Relaxed structures: Im-3m Mo(100) on Cm B4C(010)

8 cells of Mo(100) on 2 of B4C(010), with [011] along [100]; the film is strained by +1.5% and −4.0% in the plane and +0.9% along its normal. The learned potential PET-MAD placed the film on the substrate, for up to three pairs of terminations. DFT then relaxed up to 6 Å on each side of the interface, with the rest of the substrate held and the rest of the film rigid, and the same atoms of each slab alone.

The interface (B144C36Mo64), relaxed in r2SCAN+rVV10:
244
Lattice="-4.2107 7.6664 0 -5.8719 -7.6664 0 0 0 43.2" pbc="T T F"
B -8.148 0.156 7.268
B -3.107 0.155 7.268
B -8.437 1.666 7.516
B -3.396 1.666 7.516
B -9.61 0.518 7.897
B -4.569 0.518 7.897
B -7.966 -1.323 8.01
B -2.925 -1.323 8.01
B -7.037 1.213 8.361
B -1.996 1.214 8.361
C -7.85 2.494 8.662
C -2.809 2.494 8.662
B -2.971 -3.769 8.817
C -3.822 -2.376 8.814
B -6.437 -1.01 8.806
B -1.396 -1.01 8.806
C -5.767 0.466 8.753
C -0.726 0.466 8.753
B -2.14 3.897 8.817
C -2.992 5.29 8.814
B -5.477 -2.452 8.926
B -4.647 5.214 8.926
B -6.482 -3.641 9.69
B -5.651 4.025 9.69
B -7.948 -1.131 9.762
B -2.907 -1.131 9.762
B -5.859 -6.654 10.111
B -5.028 1.012 10.111
B -8.519 1.953 10.101
B -3.478 1.953 10.101
B -7.951 -2.816 10.27
B -2.909 -2.816 10.27
B -6.482 -1.926 10.278
B -5.651 5.741 10.278
B -5.857 -4.936 10.632
B -8.549 0.205 10.648
B -3.508 0.205 10.648
B -5.026 2.73 10.632
B -7.539 1.423 11.537
B -2.498 1.423 11.537
C -5.902 1.493 11.538
C -0.86 1.493 11.538
B -5.878 -7.653 11.557
B -4.303 -4.74 11.554
C -3.639 -3.299 11.596
B -4.714 -2.356 11.598
C -5.764 -1.384 11.586
B -5.047 0.014 11.557
B -3.472 2.927 11.554
C -2.809 4.367 11.596
B -3.884 5.31 11.598
C -4.933 6.282 11.586
B -5.842 -4.933 12.456
B -8.553 0.189 12.465
B -3.511 0.189 12.465
B -5.011 2.734 12.456
B -7.939 -2.817 12.915
B -2.897 -2.817 12.915
B -6.441 -1.911 12.929
B -5.611 5.756 12.929
B -5.833 -6.65 12.992
B -5.003 1.016 12.992
B -8.547 1.923 12.979
B -3.506 1.923 12.979
B -6.447 -3.645 13.443
B -5.617 4.022 13.443
B -7.947 -1.1 13.451
B -2.906 -1.1 13.451
B -2.936 -3.835 14.352
B -5.445 -2.415 14.352
C -3.792 -2.328 14.352
B -6.409 -0.895 14.352
B -1.368 -0.895 14.352
C -5.735 0.557 14.352
C -0.693 0.557 14.352
B -6.824 1.486 14.352
B -1.782 1.486 14.352
C -7.887 2.435 14.352
C -2.846 2.435 14.352
B -2.106 3.832 14.352
B -4.614 5.252 14.352
C -2.962 5.339 14.352
B -6.447 -3.645 15.26
B -7.947 -1.1 15.252
B -2.906 -1.1 15.252
B -5.617 4.022 15.26
B -5.833 -6.65 15.711
B -5.003 1.016 15.711
B -8.547 1.923 15.725
B -3.506 1.923 15.725
B -7.939 -2.817 15.788
B -2.897 -2.817 15.788
B -6.441 -1.911 15.774
B -5.611 5.756 15.774
B -5.842 -4.933 16.247
B -8.553 0.189 16.239
B -3.511 0.189 16.239
B -5.011 2.734 16.247
B -4.304 -4.728 17.148
C -3.629 -3.277 17.148
B -4.718 -2.347 17.148
C -5.782 -1.398 17.148
B -5.042 -0.002 17.148
B 0 -0.002 17.148
B -7.55 1.418 17.148
B -2.509 1.418 17.148
C -5.897 1.506 17.148
C -0.856 1.506 17.148
B -3.473 2.938 17.148
C -2.799 4.39 17.148
B -3.888 5.319 17.148
C -4.951 6.268 17.148
B -5.842 -4.933 18.048
B -5.011 2.734 18.048
B -8.553 0.189 18.056
B -3.511 0.189 18.056
B -7.939 -2.817 18.507
B -2.897 -2.817 18.507
B -6.441 -1.911 18.521
B -5.611 5.756 18.521
B -5.833 -6.65 18.584
B -5.003 1.016 18.584
B -8.547 1.923 18.57
B -3.506 1.923 18.57
B -6.447 -3.645 19.035
B -7.947 -1.1 19.043
B -2.906 -1.1 19.043
B -5.617 4.022 19.035
B -2.936 -3.823 19.937
C -3.797 -2.308 19.942
B -1.371 -0.903 19.946
C -0.705 0.538 19.906
B -6.766 1.477 19.939
B -1.799 1.465 19.944
C -7.837 2.424 19.9
B -5.448 -2.407 19.957
B -6.415 -0.909 19.954
C -5.698 0.521 19.954
C -2.856 2.419 19.973
B -2.107 3.822 19.954
B -4.61 5.254 19.965
C -2.963 5.323 19.952
B -6.441 -3.632 20.832
B -7.959 -1.142 20.841
B -5.624 4.035 20.835
B -2.889 -1.071 20.873
B -5.838 -6.678 21.224
B -8.521 1.851 21.217
B -4.964 0.932 21.329
B -7.955 -2.832 21.408
B -2.93 -2.766 21.351
B -6.445 -1.913 21.41
B -3.508 1.907 21.374
B -5.611 5.78 21.403
B -5.818 -4.972 21.676
B -5.022 2.688 21.744
B -8.585 0.15 21.766
B -3.481 0.163 21.973
B -4.351 -4.809 22.614
C -3.687 -3.239 22.637
B -7.508 1.321 22.631
C -5.898 1.327 22.641
C -0.858 1.548 22.593
C -2.863 4.395 22.73
B -5.878 -7.594 22.763
C -5.803 -1.445 22.78
B -2.455 1.465 22.751
B -3.603 2.987 22.835
C -5.043 6.353 22.832
B -5.01 -0.083 22.87
B -4.875 -2.494 23.283
B -5.842 -5.104 23.419
B -5.41 2.697 23.392
B -7.108 3.386 23.376
B -4.078 5.25 23.351
B -8.431 0.204 23.519
B -8.477 -2.599 24.21
B -1.494 -1.796 24.233
Mo -2.841 0.094 24.546
B -5.627 -3.896 24.583
Mo -1.94 3.01 24.576
B -6.403 2.955 24.713
Mo -6.429 -1.857 24.897
Mo -8.384 2.016 24.877
Mo -3.405 -2.819 25.012
Mo -9.546 -0.789 25.035
Mo -5.447 1.039 25.009
Mo -4.559 3.989 25.133
Mo -6.391 -6.53 26.568
Mo -8.43 -2.743 26.608
Mo -1.483 -1.725 26.613
Mo -4.49 -0.886 26.567
Mo -7.45 0.104 26.58
Mo -3.49 1.987 26.551
Mo -5.449 -3.749 26.734
Mo -6.557 2.994 26.824
Mo -2.468 0.126 28.147
Mo -4.353 -5.646 28.207
Mo -7.407 -4.685 28.179
Mo -3.418 -2.732 28.218
Mo -6.47 -1.782 28.197
Mo -9.502 -0.815 28.165
Mo -5.482 1.055 28.204
Mo -4.545 3.977 28.223
Mo -6.357 -6.587 29.738
Mo -8.467 -2.753 29.735
Mo -1.42 -1.786 29.745
Mo -4.478 -0.841 29.744
Mo -7.521 0.118 29.736
Mo -3.527 2.027 29.742
Mo -5.42 -3.718 29.765
Mo -6.573 3 29.783
Mo -4.356 -5.623 31.355
Mo -7.403 -4.665 31.355
Mo -3.414 -2.749 31.355
Mo -6.461 -1.79 31.355
Mo -9.508 -0.832 31.355
Mo -2.473 0.126 31.355
Mo -5.52 1.085 31.355
Mo -4.578 3.96 31.355
Mo -6.349 -6.582 32.907
Mo -5.408 -3.707 32.907
Mo -8.455 -2.748 32.907
Mo -1.419 -1.79 32.907
Mo -4.466 -0.832 32.907
Mo -7.513 0.126 32.907
Mo -3.524 2.043 32.907
Mo -6.571 3.001 32.907
Mo -4.354 -5.624 34.576
Mo -7.401 -4.666 34.576
Mo -3.412 -2.749 34.576
Mo -6.459 -1.791 34.576
Mo -9.506 -0.833 34.576
Mo -2.47 0.126 34.576
Mo -5.517 1.084 34.576
Mo -4.576 3.959 34.576
Mo -6.34 -6.581 35.968
Mo -5.399 -3.707 35.968
Mo -8.446 -2.748 35.968
Mo -1.41 -1.79 35.968
Mo -4.457 -0.832 35.968
Mo -7.504 0.127 35.968
Mo -3.515 2.043 35.968
Mo -6.562 3.002 35.968

The strained slab of Im-3m Mo(100) alone (Mo64), relaxed in r2SCAN+rVV10:
64
Lattice="-4.2107 7.6664 0 -5.8719 -7.6664 0 0 0 24" pbc="T T F"
Mo -7.494 -4.509 6.623
Mo -3.703 -2.786 6.583
Mo -6.208 -1.746 6.582
Mo -9.599 -0.676 6.624
Mo -2.416 -0.02 6.624
Mo -5.808 1.049 6.582
Mo -8.313 2.085 6.583
Mo -4.522 3.811 6.623
Mo -6.402 -6.567 8.006
Mo -8.508 -2.734 8.005
Mo -1.404 -1.798 8.005
Mo -3.509 2.035 8.005
Mo -5.463 -3.722 8.069
Mo -4.448 -0.81 8.069
Mo -7.568 0.111 8.07
Mo -6.554 3.024 8.069
Mo -4.382 -5.619 9.671
Mo -7.435 -4.661 9.692
Mo -3.425 -2.746 9.672
Mo -6.487 -1.786 9.671
Mo -9.54 -0.827 9.693
Mo -2.477 0.129 9.693
Mo -5.53 1.087 9.672
Mo -4.582 3.963 9.693
Mo -6.367 -6.575 11.206
Mo -5.428 -3.699 11.223
Mo -8.473 -2.742 11.206
Mo -1.438 -1.789 11.206
Mo -4.483 -0.83 11.222
Mo -7.533 0.134 11.223
Mo -3.543 2.045 11.206
Mo -6.589 3.003 11.223
Mo -4.374 -5.619 12.827
Mo -7.421 -4.661 12.827
Mo -3.432 -2.744 12.827
Mo -6.479 -1.786 12.827
Mo -9.526 -0.828 12.827
Mo -2.491 0.131 12.827
Mo -5.538 1.089 12.827
Mo -4.596 3.964 12.827
Mo -6.367 -6.577 14.38
Mo -5.426 -3.702 14.38
Mo -8.473 -2.744 14.38
Mo -1.437 -1.786 14.38
Mo -4.484 -0.828 14.38
Mo -7.531 0.131 14.38
Mo -3.542 2.047 14.38
Mo -6.589 3.006 14.38
Mo -4.372 -5.62 16.048
Mo -7.419 -4.662 16.048
Mo -3.43 -2.745 16.048
Mo -6.477 -1.787 16.048
Mo -9.524 -0.828 16.048
Mo -2.488 0.13 16.048
Mo -5.535 1.088 16.048
Mo -4.594 3.963 16.048
Mo -6.358 -6.577 17.441
Mo -5.417 -3.702 17.441
Mo -8.464 -2.744 17.441
Mo -1.428 -1.786 17.441
Mo -4.475 -0.827 17.441
Mo -7.522 0.131 17.441
Mo -3.533 2.048 17.441
Mo -6.58 3.006 17.441

The interface (B144C36Mo64), relaxed in r2SCAN+rVV10:
244
Lattice="-4.2107 7.6664 0 -5.8719 -7.6664 0 0 0 43.2" pbc="T T F"
B -7.909 -2.794 7.325
B -2.868 -2.794 7.325
B -6.504 -1.964 7.318
B -5.673 5.702 7.318
B -6.505 -3.498 7.852
B -7.902 -1.258 7.861
B -2.861 -1.258 7.861
B -5.674 4.168 7.852
B -6.783 1.477 8.379
B -1.742 1.477 8.379
B -5.41 -2.394 8.638
B -6.355 -0.844 8.613
B -1.313 -0.844 8.613
B -7.187 3.764 8.627
B -2.145 3.764 8.627
B -4.579 5.272 8.638
C -3.813 -2.364 8.658
C -5.774 0.559 8.74
C -0.733 0.559 8.74
C -7.809 2.388 8.731
C -2.768 2.388 8.731
C -2.983 5.303 8.658
B -6.448 -3.657 9.574
B -7.942 -1.081 9.571
B -2.9 -1.081 9.571
B -5.618 4.009 9.574
B -5.831 -6.647 9.988
B -5 1.019 9.988
B -8.55 1.908 9.995
B -3.508 1.908 9.995
B -7.953 -2.82 10.077
B -2.912 -2.82 10.077
B -6.437 -1.906 10.061
B -5.606 5.761 10.061
B -5.835 -4.943 10.545
B -8.56 0.198 10.538
B -3.519 0.198 10.538
B -5.004 2.723 10.545
B -4.301 -4.74 11.431
C -3.617 -3.285 11.437
C -5.771 -1.406 11.43
B -5.045 0.007 11.434
B -0.004 0.007 11.434
B -7.541 1.414 11.437
B -2.5 1.414 11.437
C -5.901 1.499 11.443
C -0.86 1.499 11.443
B -3.47 2.926 11.431
C -2.786 4.381 11.437
C -4.94 6.261 11.43
B -4.697 -2.349 11.481
B -3.866 5.317 11.481
B -5.842 -4.933 12.335
B -8.553 0.189 12.343
B -3.511 0.189 12.343
B -5.011 2.734 12.335
B -7.939 -2.817 12.794
B -2.897 -2.817 12.794
B -6.441 -1.911 12.808
B -5.611 5.756 12.808
B -5.833 -6.65 12.871
B -5.003 1.016 12.871
B -8.547 1.923 12.857
B -3.506 1.923 12.857
B -6.447 -3.645 13.321
B -7.947 -1.1 13.33
B -2.906 -1.1 13.33
B -5.617 4.022 13.321
B -2.936 -3.835 14.23
B -5.445 -2.415 14.23
C -3.792 -2.328 14.23
B -6.409 -0.895 14.23
B -1.368 -0.895 14.23
C -5.735 0.557 14.23
C -0.693 0.557 14.23
B -6.824 1.486 14.23
B -1.782 1.486 14.23
C -7.887 2.435 14.23
C -2.846 2.435 14.23
B -2.106 3.832 14.23
B -4.614 5.252 14.23
C -2.962 5.339 14.23
B -6.447 -3.645 15.139
B -7.947 -1.1 15.13
B -2.906 -1.1 15.13
B -5.617 4.022 15.139
B -5.833 -6.65 15.589
B -5.003 1.016 15.589
B -8.547 1.923 15.603
B -3.506 1.923 15.603
B -7.939 -2.817 15.666
B -2.897 -2.817 15.666
B -6.441 -1.911 15.653
B -5.611 5.756 15.653
B -5.842 -4.933 16.126
B -8.553 0.189 16.117
B -3.511 0.189 16.117
B -5.011 2.734 16.126
B -4.304 -4.728 17.026
C -3.629 -3.277 17.026
B -4.718 -2.347 17.026
C -5.782 -1.398 17.026
B -5.042 -0.002 17.026
B 0 -0.002 17.026
B -7.55 1.418 17.026
B -2.509 1.418 17.026
C -5.897 1.506 17.026
C -0.856 1.506 17.026
B -3.473 2.938 17.026
C -2.799 4.39 17.026
B -3.888 5.319 17.026
C -4.951 6.268 17.026
B -5.842 -4.933 17.926
B -8.553 0.189 17.935
B -3.511 0.189 17.935
B -5.011 2.734 17.926
B -7.939 -2.817 18.385
B -2.897 -2.817 18.385
B -6.441 -1.911 18.399
B -8.547 1.923 18.448
B -3.506 1.923 18.448
B -5.611 5.756 18.399
B -5.833 -6.65 18.462
B -5.003 1.016 18.462
B -6.447 -3.645 18.913
B -7.947 -1.1 18.922
B -2.906 -1.1 18.922
B -5.617 4.022 18.913
B -7.976 -3.83 19.824
B -2.932 -3.819 19.822
B -5.442 -2.421 19.828
C -3.793 -2.33 19.832
B -6.412 -0.908 19.82
B -1.377 -0.897 19.84
C -5.755 0.551 19.794
C -0.701 0.56 19.806
B -6.837 1.49 19.799
B -1.793 1.489 19.805
C -2.853 2.442 19.828
C -7.885 2.457 19.808
B -4.612 5.26 19.844
C -2.964 5.343 19.831
B -6.449 -3.643 20.723
B -7.938 -1.116 20.712
B -2.918 -1.114 20.729
B -5.615 4.039 20.729
B -5.827 -6.642 21.134
B -5.032 1.033 21.135
B -3.515 1.917 21.183
B -8.554 1.96 21.164
B -7.933 -2.825 21.278
B -2.903 -2.83 21.292
B -6.432 -1.937 21.26
B -5.623 5.753 21.309
B -8.538 0.223 21.615
B -3.573 0.187 21.645
B -5.836 -4.92 21.702
B -5.03 2.731 21.673
C -5.721 -1.46 22.548
B -7.54 1.45 22.535
C -5.942 1.496 22.538
C -0.863 1.46 22.517
C -2.87 4.348 22.527
C -3.598 -3.297 22.624
B -5.142 -0.012 22.568
B -2.502 1.371 22.558
C -4.832 6.227 22.607
B -4.186 7.618 22.586
B -4.261 -4.719 22.674
B -3.471 2.925 22.668
B -4.585 -2.253 23.12
B -3.849 5.244 23.149
B -8.476 0.212 23.312
B -5.815 -4.936 23.445
B -3.602 0.208 23.388
B -5.225 2.703 23.405
B -6.091 -6.616 24.069
B -3.329 1.808 24.141
B -4.094 -1.092 24.457
B -7.393 -0.177 24.515
Mo -3.072 -3.022 24.684
Mo -6.194 -1.965 24.807
Mo -5.329 0.87 24.772
Mo -8.354 1.873 24.849
Mo -9.466 -0.989 24.861
Mo -4.287 3.72 25.031
Mo -7.244 -4.827 25.05
Mo -2.201 -0.128 25.084
Mo -5.144 -3.848 26.492
Mo -6.32 2.811 26.52
Mo -6.12 -6.746 26.557
Mo -8.201 -2.928 26.58
Mo -3.303 1.811 26.573
Mo -5.413 5.654 26.599
Mo -4.225 -1.052 26.653
Mo -7.256 -0.091 26.662
Mo -7.151 -4.846 28.148
Mo -3.163 -2.965 28.137
Mo -9.262 -1.038 28.131
Mo -5.278 0.9 28.127
Mo -8.336 1.867 28.108
Mo -4.346 3.764 28.146
Mo -6.224 -2.002 28.161
Mo -2.219 -0.074 28.181
Mo -6.11 -6.783 29.679
Mo -5.167 -3.909 29.681
Mo -8.218 -2.946 29.693
Mo -4.227 -1.038 29.712
Mo -7.278 -0.07 29.713
Mo -3.292 1.838 29.692
Mo -6.344 2.792 29.696
Mo -5.393 5.668 29.705
Mo -7.163 -4.862 31.302
Mo -3.174 -2.946 31.302
Mo -6.221 -1.987 31.302
Mo -9.268 -1.029 31.302
Mo -2.233 -0.071 31.302
Mo -5.28 0.888 31.302
Mo -8.327 1.846 31.302
Mo -4.338 3.763 31.302
Mo -6.109 -6.779 32.854
Mo -5.168 -3.904 32.854
Mo -8.214 -2.945 32.854
Mo -4.226 -1.029 32.854
Mo -7.273 -0.071 32.854
Mo -3.284 1.846 32.854
Mo -6.331 2.804 32.854
Mo -5.39 5.679 32.854
Mo -7.16 -4.863 34.523
Mo -3.172 -2.946 34.523
Mo -6.219 -1.988 34.523
Mo -9.266 -1.03 34.523
Mo -2.23 -0.071 34.523
Mo -5.277 0.887 34.523
Mo -8.324 1.845 34.523
Mo -4.336 3.762 34.523
Mo -6.1 -6.779 35.915
Mo -5.159 -3.904 35.915
Mo -8.206 -2.945 35.915
Mo -4.217 -1.029 35.915
Mo -7.264 -0.07 35.915
Mo -3.275 1.846 35.915
Mo -6.322 2.804 35.915
Mo -5.381 5.679 35.915
